Relaxed structures from a DFT study of Ta on Mo's site at the 1/2⟨111⟩ screw dislocation in Mo (Im-3m)

They can include metastable forms and reference structures, such as a clean host or a free molecule. Learned potentials proposed many of the starting structures, and made any amorphous part.

The defect in the dipole's cell (Mo692Ta), relaxed in PBEsol with the first 510 atoms held:
693
Lattice="26.8772 -24.396 1.3538 26.8772 24.396 -1.3538 0 0 8.1315" pbc="T T T"
Mo 27.551 21.079 -1.038
Mo 37.763 12.198 -0.619
Mo 18.612 9.994 -0.378
Mo 33.944 9.976 -0.445
Mo 33.944 14.419 -0.445
Mo 18.619 5.584 -0.28
Mo 22.465 7.778 -0.258
Mo 30.125 7.75 -0.296
Mo 26.304 9.98 -0.275
Mo 22.466 12.197 -0.3
Mo 30.128 12.197 -0.337
Mo 26.304 14.414 -0.275
Mo 22.464 16.616 -0.258
Mo 30.125 16.645 -0.294
Mo 30.104 3.303 -0.164
Mo 26.291 5.543 -0.197
Mo 26.291 18.851 -0.195
Mo 30.104 21.093 -0.162
Mo 18.591 1.157 -0.052
Mo 9.552 3.385 -0.087
Mo 22.445 3.35 -0.132
Mo 26.25 1.105 -0.048
Mo 26.25 23.29 -0.046
Mo 9.573 7.785 0.066
Mo 18.54 -3.298 0.217
Mo 14.756 -1.093 0.219
Mo 40.31 7.77 0.152
Mo 13.46 5.582 0.335
Mo 13.452 9.99 0.295
Mo 36.489 9.981 0.348
Mo 36.489 14.414 0.348
Mo 4.481 -1.073 0.375
Mo 50.574 -1.123 0.409
Mo 14.707 -5.544 0.492
Mo 8.275 1.167 0.533
Mo 17.328 7.789 0.514
Mo 32.672 7.75 0.537
Mo 32.672 12.197 0.495
Mo 32.671 16.646 0.538
Mo 4.43 3.369 0.609
Mo 21.183 9.991 0.593
Mo 28.854 9.975 0.601
Mo 25.027 12.197 0.622
Mo 21.183 14.403 0.593
Mo 28.854 14.42 0.602
Mo 10.887 -7.77 0.749
Mo 13.476 1.164 0.683
Mo 17.332 3.379 0.684
Mo 28.844 5.531 0.683
Mo 46.68 5.524 0.719
Mo 21.181 5.573 0.682
Mo 25.023 7.767 0.661
Mo 25.022 16.627 0.661
Mo 28.843 18.864 0.685
Mo 10.882 -3.336 0.824
Mo 28.804 1.088 0.845
Mo 24.998 3.333 0.777
Mo 8.274 5.585 0.841
Mo 24.997 21.062 0.779
Mo 24.946 -1.106 0.948
Mo 21.143 1.14 0.86
Mo 42.856 7.758 0.922
Mo 7.066 -5.528 0.996
Mo 17.288 -1.068 1.019
Mo 24.905 -18.852 1.096
Mo 24.905 -5.544 1.097
Mo 21.092 -3.304 1.065
Mo 12.16 3.405 1.129
Mo 12.16 7.783 1.13
Mo 39.037 9.986 1.128
Mo 32.578 -18.811 1.182
Mo 21.071 -16.646 1.194
Mo 28.732 -16.617 1.158
Mo 24.893 -14.415 1.175
Mo 21.069 -12.198 1.237
Mo 28.731 -12.198 1.2
Mo 24.893 -9.98 1.175
Mo 21.071 -7.75 1.196
Mo 28.732 -7.779 1.159
Mo 7.031 -1.067 1.238
Mo 17.253 -14.42 1.345
Mo 32.585 -14.402 1.279
Mo 17.252 -9.977 1.346
Mo 17.254 -5.528 1.26
Mo 35.217 7.758 1.334
Mo 16.033 9.992 1.327
Mo 35.216 12.198 1.302
Mo 35.217 16.638 1.335
Mo 13.438 -3.337 1.432
Mo 3.176 1.141 1.397
Mo 49.269 1.088 1.41
Mo 16.046 5.584 1.418
Mo 31.4 9.973 1.448
Mo 31.4 14.422 1.449
Mo 13.434 -12.198 1.52
Mo 13.433 -7.771 1.506
Mo 31.394 5.524 1.536
Mo 19.9 7.787 1.502
Mo 23.747 9.985 1.53
Mo 19.897 12.197 1.456
Mo 27.58 12.197 1.513
Mo 23.747 14.409 1.53
Mo 31.394 18.871 1.538
Mo 10.846 1.166 1.581
Mo 6.988 3.379 1.576
Mo 19.891 3.368 1.649
Mo 23.737 5.558 1.61
Mo 27.576 7.757 1.552
Mo 27.576 16.637 1.553
Mo 23.736 18.836 1.611
Mo 16.045 1.166 1.726
Mo 27.551 3.316 1.671
Mo 27.551 21.079 1.672
Mo 27.5 -23.273 1.845
Mo 9.613 -5.544 1.763
Mo 27.5 -1.123 1.845
Mo 23.697 1.122 1.766
Mo 23.645 -21.079 1.938
Mo 23.645 -3.317 1.94
Mo 19.838 -1.074 1.882
Mo 10.861 5.582 1.923
Mo 41.585 9.981 1.909
Mo 27.46 -18.837 2
Mo 27.46 -5.559 2.001
Mo 5.78 -3.297 2.04
Mo 9.564 -1.092 2.039
Mo 23.621 -16.638 2.058
Mo 31.297 -16.608 2.109
Mo 27.449 -14.409 2.081
Mo 23.616 -12.198 2.098
Mo 27.449 -9.986 2.081
Mo 23.62 -7.758 2.059
Mo 19.802 -5.525 2.075
Mo 15.989 -3.308 2.129
Mo 37.763 7.77 2.105
Mo 37.763 12.198 2.091
Mo 19.796 -14.423 2.162
Mo 31.3 -12.198 2.155
Mo 19.796 -9.974 2.163
Mo 1.927 -1.089 2.201
Mo 14.747 7.785 2.193
Mo 35.164 -14.403 2.285
Mo 15.981 -12.198 2.309
Mo 15.98 -7.759 2.277
Mo 51.823 1.105 2.303
Mo 5.729 1.157 2.31
Mo 14.768 3.384 2.347
Mo 18.612 9.994 2.332
Mo 33.944 9.976 2.265
Mo 33.944 14.419 2.266
Mo 47.969 3.303 2.419
Mo 18.619 5.584 2.431
Mo 30.125 7.75 2.415
Mo 26.304 9.98 2.436
Mo 22.466 12.197 2.411
Mo 30.128 12.197 2.373
Mo 26.304 14.414 2.436
Mo 30.125 16.645 2.417
Mo 12.16 -9.986 2.483
Mo 12.16 -5.555 2.483
Mo 12.159 -1.109 2.486
Mo 30.104 3.303 2.546
Mo 26.291 5.543 2.514
Mo 22.465 7.778 2.452
Mo 22.464 16.616 2.452
Mo 26.291 18.851 2.515
Mo 30.104 21.093 2.549
Mo 9.552 3.385 2.624
Mo 22.445 3.35 2.579
Mo 26.25 1.105 2.663
Mo 18.591 1.157 2.659
Mo 26.25 23.29 2.665
Mo 26.199 -21.062 2.832
Mo 8.331 -3.307 2.838
Mo 26.198 -3.333 2.834
Mo 22.392 -1.089 2.766
Mo 9.573 7.785 2.777
Mo 22.353 -18.865 2.926
Mo 30.016 -18.822 2.929
Mo 26.174 -16.628 2.949
Mo 26.174 -7.768 2.95
Mo 22.352 -5.531 2.928
Mo 18.54 -3.298 2.928
Mo 14.756 -1.093 2.93
Mo 40.31 7.77 2.862
Mo 22.342 -14.42 3.009
Mo 30.013 -14.404 3.018
Mo 26.17 -12.198 2.989
Mo 22.342 -9.975 3.01
Mo 30.013 -9.992 3.018
Mo 13.46 5.582 3.046
Mo 13.452 9.99 3.005
Mo 18.525 -16.647 3.072
Mo 33.869 -16.606 3.099
Mo 18.525 -12.198 3.116
Mo 18.525 -7.75 3.074
Mo 4.481 -1.073 3.086
Mo 50.574 -1.123 3.12
Mo 36.489 9.981 3.058
Mo 36.489 14.414 3.059
Mo 14.707 -5.544 3.203
Mo 8.275 1.167 3.243
Mo 17.328 7.789 3.224
Mo 32.672 7.75 3.247
Mo 32.672 12.197 3.205
Mo 32.671 16.646 3.249
Mo 37.745 -14.406 3.317
Mo 14.708 -9.982 3.263
Mo 4.43 3.369 3.32
Mo 21.183 9.991 3.303
Mo 28.854 9.975 3.312
Mo 25.027 12.197 3.332
Mo 21.183 14.403 3.303
Mo 28.854 14.42 3.313
Mo 13.476 1.164 3.394
Mo 17.332 3.379 3.394
Mo 28.844 5.531 3.393
Mo 46.68 5.524 3.429
Mo 21.181 5.573 3.393
Mo 25.023 7.767 3.371
Mo 25.022 16.627 3.372
Mo 28.844 18.864 3.396
Mo 10.887 -7.77 3.459
Mo 10.882 -3.336 3.535
Mo 24.998 3.333 3.488
Mo 24.997 21.062 3.489
Mo 21.143 1.14 3.571
Mo 28.804 1.088 3.556
Mo 8.274 5.585 3.552
Mo 42.856 7.758 3.633
Mo 28.753 -21.045 3.743
Mo 7.066 -5.528 3.707
Mo 17.288 -1.068 3.73
Mo 24.946 -1.106 3.658
Mo 24.905 -18.852 3.806
Mo 24.905 -5.544 3.808
Mo 21.092 -3.304 3.775
Mo 12.16 3.405 3.839
Mo 12.16 7.783 3.84
Mo 39.037 9.986 3.839
Mo 32.578 -18.811 3.893
Mo 21.071 -16.646 3.905
Mo 28.732 -16.617 3.869
Mo 24.893 -14.415 3.885
Mo 21.069 -12.198 3.948
Mo 28.731 -12.198 3.911
Mo 24.893 -9.98 3.886
Mo 21.071 -7.75 3.906
Mo 28.732 -7.779 3.869
Mo 7.031 -1.067 3.949
Mo 32.585 -14.402 3.989
Mo 17.254 -5.528 3.97
Mo 35.217 7.758 4.045
Mo 16.033 9.992 4.037
Mo 35.216 12.198 4.013
Mo 35.217 16.638 4.045
Mo 17.253 -14.42 4.055
Mo 17.253 -9.977 4.056
Mo 13.438 -3.337 4.143
Mo 3.176 1.141 4.108
Mo 49.269 1.088 4.12
Mo 16.046 5.584 4.129
Mo 13.434 -12.198 4.23
Mo 13.433 -7.771 4.217
Mo 31.394 5.524 4.246
Mo 19.9 7.787 4.213
Mo 23.747 9.985 4.24
Mo 31.4 9.973 4.158
Mo 19.897 12.197 4.166
Mo 27.58 12.197 4.223
Mo 23.747 14.409 4.24
Mo 31.4 14.422 4.159
Mo 31.394 18.871 4.248
Mo 10.846 1.166 4.292
Mo 6.988 3.379 4.286
Mo 23.737 5.558 4.321
Mo 27.576 7.757 4.262
Mo 27.576 16.637 4.264
Mo 23.736 18.836 4.321
Mo 16.045 1.166 4.437
Mo 27.551 3.316 4.381
Mo 19.891 3.368 4.359
Mo 27.551 21.079 4.383
Mo 9.613 -5.544 4.473
Mo 23.697 1.122 4.476
Mo 27.5 -23.273 4.556
Mo 23.645 -21.079 4.649
Mo 19.838 -1.074 4.593
Mo 27.5 -1.123 4.556
Mo 10.861 5.582 4.634
Mo 41.585 9.981 4.619
Mo 27.46 -18.837 4.71
Mo 27.46 -5.559 4.711
Mo 23.645 -3.317 4.651
Mo 9.564 -1.092 4.749
Mo 23.621 -16.638 4.768
Mo 31.297 -16.608 4.82
Mo 27.449 -14.409 4.792
Mo 23.616 -12.198 4.809
Mo 27.449 -9.986 4.792
Mo 23.62 -7.758 4.77
Mo 19.802 -5.525 4.785
Mo 5.78 -3.298 4.751
Mo 15.989 -3.308 4.839
Mo 37.763 7.77 4.815
Mo 37.763 12.198 4.802
Mo 19.796 -14.423 4.873
Mo 31.3 -12.198 4.865
Mo 19.796 -9.974 4.874
Mo 1.927 -1.089 4.911
Mo 14.747 7.785 4.903
Mo 35.164 -14.403 4.996
Mo 15.981 -12.198 5.019
Mo 15.98 -7.759 4.987
Mo 51.823 1.105 5.013
Mo 5.729 1.157 5.021
Mo 18.612 9.994 5.043
Mo 33.944 9.976 4.976
Mo 33.944 14.419 4.976
Mo 47.969 3.303 5.129
Mo 14.768 3.384 5.058
Mo 18.619 5.584 5.141
Mo 30.125 7.75 5.125
Mo 26.304 9.98 5.146
Mo 22.466 12.197 5.121
Mo 30.128 12.197 5.084
Mo 26.304 14.414 5.146
Mo 30.125 16.645 5.127
Mo 12.16 -9.986 5.193
Mo 12.16 -5.555 5.193
Mo 12.159 -1.109 5.196
Mo 26.291 5.543 5.224
Mo 22.465 7.778 5.163
Mo 22.464 16.616 5.163
Mo 26.291 18.851 5.226
Mo 30.104 3.303 5.257
Mo 9.552 3.385 5.334
Mo 22.445 3.35 5.289
Mo 30.104 21.093 5.259
Mo 26.25 1.105 5.373
Mo 18.591 1.157 5.369
Mo 26.25 23.29 5.375
Mo 26.199 -21.062 5.543
Mo 8.331 -3.307 5.549
Mo 26.198 -3.333 5.544
Mo 22.392 -1.089 5.476
Mo 9.573 7.785 5.487
Mo 22.353 -18.865 5.636
Mo 30.016 -18.822 5.64
Mo 22.352 -5.531 5.639
Mo 18.54 -3.298 5.638
Mo 14.756 -1.093 5.64
Mo 40.31 7.77 5.573
Mo 26.174 -16.628 5.66
Mo 22.342 -14.42 5.719
Mo 30.013 -14.404 5.729
Mo 26.17 -12.198 5.7
Mo 22.342 -9.975 5.72
Mo 30.013 -9.992 5.729
Mo 26.174 -7.768 5.661
Mo 13.452 9.99 5.716
Mo 18.525 -16.647 5.783
Mo 33.869 -16.606 5.809
Mo 18.525 -12.198 5.827
Mo 18.525 -7.75 5.785
Mo 4.481 -1.073 5.796
Mo 50.574 -1.123 5.83
Mo 13.46 5.582 5.756
Mo 36.489 9.981 5.769
Mo 36.489 14.414 5.769
Mo 14.707 -5.544 5.913
Mo 17.328 7.789 5.935
Mo 32.672 12.197 5.916
Mo 37.745 -14.406 6.027
Mo 14.708 -9.982 5.973
Mo 8.275 1.167 5.954
Mo 4.43 3.369 6.03
Mo 32.672 7.75 5.958
Mo 21.183 9.991 6.014
Mo 28.854 9.975 6.022
Mo 25.027 12.197 6.043
Mo 21.183 14.403 6.014
Mo 28.854 14.42 6.024
Mo 32.671 16.646 5.96
Mo 13.476 1.164 6.105
Mo 17.332 3.379 6.105
Mo 28.844 5.531 6.104
Mo 46.68 5.524 6.14
Mo 21.181 5.573 6.103
Mo 25.023 7.767 6.082
Mo 25.022 16.627 6.083
Mo 28.844 18.864 6.107
Mo 10.887 -7.77 6.17
Mo 10.882 -3.336 6.245
Mo 24.998 3.333 6.198
Mo 24.997 21.062 6.2
Mo 21.143 1.14 6.281
Mo 28.804 1.088 6.266
Mo 8.274 5.585 6.262
Mo 42.856 7.758 6.343
Mo 7.066 -5.528 6.417
Mo 17.288 -1.068 6.44
Mo 24.946 -1.106 6.369
Mo 28.753 -21.045 6.454
Mo 24.905 -18.852 6.517
Mo 24.905 -5.544 6.518
Mo 21.092 -3.304 6.486
Mo 39.037 9.986 6.549
Mo 32.578 -18.811 6.603
Mo 21.071 -16.646 6.615
Mo 28.732 -16.617 6.579
Mo 24.893 -14.415 6.596
Mo 28.731 -12.198 6.621
Mo 24.893 -9.98 6.596
Mo 21.071 -7.75 6.617
Mo 28.732 -7.779 6.58
Mo 12.16 3.405 6.55
Mo 12.16 7.783 6.551
Mo 32.585 -14.402 6.7
Mo 21.069 -12.198 6.658
Mo 17.254 -5.528 6.681
Mo 7.031 -1.067 6.659
Mo 16.033 9.992 6.748
Mo 35.216 12.198 6.724
Mo 17.253 -14.42 6.766
Mo 17.253 -9.977 6.767
Mo 3.176 1.141 6.819
Mo 49.269 1.088 6.83
Mo 16.046 5.584 6.839
Mo 35.217 7.758 6.756
Mo 35.217 16.638 6.756
Mo 13.434 -12.198 6.941
Mo 13.433 -7.771 6.927
Mo 13.438 -3.337 6.854
Mo 19.9 7.787 6.924
Mo 31.4 9.973 6.869
Mo 19.897 12.197 6.877
Mo 27.58 12.197 6.934
Mo 31.4 14.422 6.87
Mo 10.846 1.166 7.003
Mo 6.988 3.379 6.997
Mo 31.394 5.524 6.957
Mo 23.737 5.558 7.032
Mo 27.576 7.757 6.973
Mo 23.747 9.985 6.951
Mo 23.747 14.409 6.951
Mo 27.576 16.637 6.974
Mo 23.736 18.836 7.032
Mo 31.394 18.871 6.959
Mo 16.045 1.166 7.148
Mo 27.551 3.316 7.092
Mo 19.891 3.368 7.07
Mo 9.613 -5.544 7.184
Mo 23.697 1.122 7.187
Mo 27.5 -23.273 7.266
Mo 19.838 -1.074 7.304
Mo 27.5 -1.123 7.266
Mo 10.861 5.582 7.345
Mo 41.585 9.981 7.329
Mo 23.645 -21.079 7.359
Mo 27.46 -18.837 7.421
Mo 27.46 -5.559 7.421
Mo 23.645 -3.317 7.361
Mo 23.621 -16.638 7.479
Mo 31.297 -16.608 7.53
Mo 27.449 -14.409 7.502
Mo 23.616 -12.198 7.519
Mo 27.449 -9.986 7.502
Mo 23.62 -7.758 7.48
Mo 19.802 -5.525 7.496
Mo 5.78 -3.297 7.462
Mo 15.989 -3.308 7.55
Mo 9.564 -1.092 7.46
Mo 37.763 7.77 7.526
Mo 19.796 -14.423 7.583
Mo 31.3 -12.198 7.575
Mo 19.796 -9.974 7.584
Mo 1.927 -1.089 7.622
Mo 14.747 7.785 7.614
Mo 35.164 -14.403 7.705
Mo 15.981 -12.198 7.729
Mo 15.98 -7.759 7.698
Mo 51.823 1.105 7.724
Mo 5.729 1.157 7.732
Mo 47.969 3.303 7.84
Mo 14.768 3.384 7.769
Mo 12.16 -9.986 7.904
Mo 12.16 -5.555 7.904
Mo 12.159 -1.109 7.907
Mo 22.392 -1.089 8.187
Mo 26.199 -21.062 8.253
Mo 22.353 -18.865 8.346
Mo 22.352 -5.531 8.349
Mo 8.33 -3.307 8.26
Mo 26.198 -3.333 8.254
Mo 30.016 -18.822 8.35
Mo 26.174 -16.628 8.37
Mo 22.342 -14.42 8.429
Mo 30.013 -14.404 8.439
Mo 26.17 -12.198 8.41
Mo 22.342 -9.975 8.43
Mo 30.013 -9.992 8.439
Mo 26.174 -7.768 8.371
Mo 18.525 -16.647 8.493
Mo 33.869 -16.606 8.519
Mo 18.525 -12.198 8.537
Mo 18.525 -7.75 8.495
Mo 37.745 -14.406 8.737
Mo 14.708 -9.982 8.684
Mo 28.753 -21.045 9.164
Mo 14.742 12.196 -0.549
Mo 18.612 14.4 -0.378
Mo 44.131 5.529 -0.096
Mo 40.317 3.34 0.075
Mo 33.857 -3.38 0.221
Mo 37.695 -1.125 0.226
Mo 46.767 -3.369 0.29
Mo 42.927 -1.165 0.364
Mo 36.49 5.545 0.408
Mo 46.717 1.073 0.525
Mo 17.322 12.196 0.467
Mo 37.744 -9.992 0.605
Mo 37.73 -5.599 0.573
Mo 36.437 1.1 0.681
Mo 32.655 3.298 0.684
Mo 21.181 18.821 0.681
Mo 41.627 -7.79 0.837
Mo 42.868 3.308 0.772
Mo 28.751 -3.35 1.032
Mo 41.66 -3.385 0.992
Mo 32.602 -1.157 0.954
Mo 45.497 -5.586 1.072
Mo 39.049 1.117 1.124
Mo 39.037 5.556 1.129
Mo 32.575 -5.585 1.181
Mo 49.322 -3.351 1.221
Mo 32.584 -9.995 1.278
Mo 36.423 -3.384 1.263
Mo 45.469 -1.158 1.299
Mo 16.034 14.401 1.327
Mo 36.456 -12.199 1.449
Mo 36.448 -7.786 1.416
Mo 35.205 3.311 1.484
Mo 19.9 16.607 1.502
Mo 40.329 -9.993 1.648
Mo 41.636 1.092 1.572
Mo 45.418 3.297 1.57
Mo 40.341 -5.585 1.691
Mo 31.357 1.073 1.729
Mo 41.584 5.545 1.848
Mo 44.206 -7.792 1.867
Mo 35.144 -1.168 1.89
Mo 31.303 -3.369 1.964
Mo 44.208 -3.381 2.032
Mo 40.343 -1.178 2.01
Mo 31.296 -7.788 2.109
Mo 35.144 -5.586 2.194
Mo 48.021 -1.142 2.213
Mo 37.759 3.337 2.179
Mo 14.742 12.196 2.161
Mo 35.161 -9.996 2.284
Mo 18.613 14.4 2.332
Mo 44.167 1.068 2.371
Mo 33.943 5.527 2.351
Mo 39.037 -12.199 2.483
Mo 39.038 -7.787 2.483
Mo 39.04 -3.412 2.511
Mo 33.907 1.069 2.591
Mo 44.131 5.528 2.615
Mo 42.929 -5.591 2.773
Mo 30.052 -1.141 2.751
Mo 40.317 3.337 2.786
Mo 30.015 -5.574 2.928
Mo 33.859 -3.38 2.93
Mo 37.717 -1.16 2.936
Mo 46.77 -3.37 3
Mo 33.876 -12.198 3.143
Mo 33.867 -7.792 3.095
Mo 42.924 -1.165 3.076
Mo 36.49 5.545 3.119
Mo 46.716 1.073 3.235
Mo 17.321 12.197 3.178
Mo 37.744 -9.991 3.315
Mo 37.733 -5.589 3.276
Mo 36.44 1.092 3.392
Mo 32.655 3.298 3.394
Mo 21.182 18.821 3.392
Mo 41.626 -7.788 3.547
Mo 42.868 3.308 3.482
Mo 28.75 -3.35 3.743
Mo 41.653 -3.383 3.7
Mo 32.603 -1.158 3.665
Mo 45.497 -5.586 3.781
Mo 39.038 1.107 3.836
Mo 39.036 5.556 3.839
Mo 32.577 -5.585 3.892
Mo 49.322 -3.351 3.932
Mo 32.583 -9.996 3.989
Mo 36.421 -3.383 3.972
Mo 45.471 -1.158 4.008
Mo 16.035 14.4 4.037
Mo 36.448 -7.788 4.127
Mo 36.455 -12.2 4.161
Mo 35.206 3.308 4.193
Mo 19.901 16.607 4.212
Mo 41.635 1.091 4.282
Mo 45.419 3.298 4.28
Mo 40.329 -9.992 4.36
Mo 40.341 -5.59 4.398
Mo 31.357 1.074 4.439
Mo 44.206 -7.792 4.578
Mo 35.149 -1.164 4.595
Mo 41.583 5.545 4.558
Mo 31.303 -3.369 4.674
Mo 44.213 -3.38 4.743
Mo 40.354 -1.163 4.727
Mo 31.296 -7.788 4.819
Mo 35.144 -5.59 4.9
Mo 48.022 -1.141 4.924
Mo 37.758 3.338 4.889
Mo 14.741 12.197 4.872
Mo 35.162 -9.995 4.994
Mo 18.612 14.4 5.043
Mo 44.167 1.068 5.082
Mo 33.943 5.527 5.062
Mo 39.037 -12.199 5.193
Mo 39.035 -7.788 5.191
Mo 39.035 -3.41 5.167
Mo 33.906 1.068 5.302
Mo 44.131 5.527 5.325
Mo 42.929 -5.587 5.479
Mo 30.053 -1.141 5.462
Mo 40.316 3.337 5.496
Mo 30.015 -5.575 5.639
Mo 33.866 -3.381 5.64
Mo 46.77 -3.369 5.71
Mo 37.728 -1.172 5.651
Mo 33.867 -7.792 5.807
Mo 42.93 -1.169 5.781
Mo 36.489 5.545 5.829
Mo 33.875 -12.198 5.854
Mo 46.717 1.073 5.945
Mo 17.322 12.196 5.889
Mo 37.744 -9.992 6.026
Mo 37.732 -5.584 5.983
Mo 36.438 1.093 6.102
Mo 32.655 3.298 6.105
Mo 21.181 18.821 6.103
Mo 42.87 3.311 6.191
Mo 41.626 -7.787 6.258
Mo 41.651 -3.384 6.409
Mo 32.604 -1.158 6.374
Mo 45.498 -5.586 6.493
Mo 28.75 -3.35 6.453
Mo 39.026 1.117 6.547
Mo 39.036 5.556 6.549
Mo 32.576 -5.585 6.601
Mo 49.321 -3.351 6.643
Mo 32.584 -9.995 6.699
Mo 36.414 -3.385 6.68
Mo 45.471 -1.157 6.719
Mo 16.034 14.402 6.748
Mo 36.446 -7.789 6.837
Mo 36.455 -12.199 6.871
Mo 35.206 3.309 6.903
Mo 19.901 16.607 6.923
Mo 41.637 1.1 6.992
Mo 45.419 3.298 6.991
Mo 40.329 -9.992 7.069
Mo 40.343 -5.6 7.101
Mo 31.357 1.073 7.15
Mo 44.206 -7.791 7.288
Mo 35.146 -1.164 7.307
Mo 41.584 5.544 7.269
Mo 31.306 -3.369 7.384
Mo 40.376 -1.127 7.436
Mo 31.296 -7.789 7.53
Mo 44.217 -3.38 7.452
Mo 35.144 -5.587 7.612
Mo 48.022 -1.142 7.634
Mo 37.757 3.341 7.6
Mo 35.163 -9.993 7.705
Mo 44.168 1.067 7.792
Mo 33.942 5.528 7.772
Mo 39.037 -12.199 7.903
Mo 39.037 -7.79 7.903
Ta 39.036 -3.386 7.903
Mo 33.905 1.068 8.013
Mo 42.929 -5.588 8.192
Mo 30.052 -1.141 8.172
Mo 30.015 -5.574 8.35
Mo 33.867 -7.791 8.518
Mo 33.875 -12.199 8.564
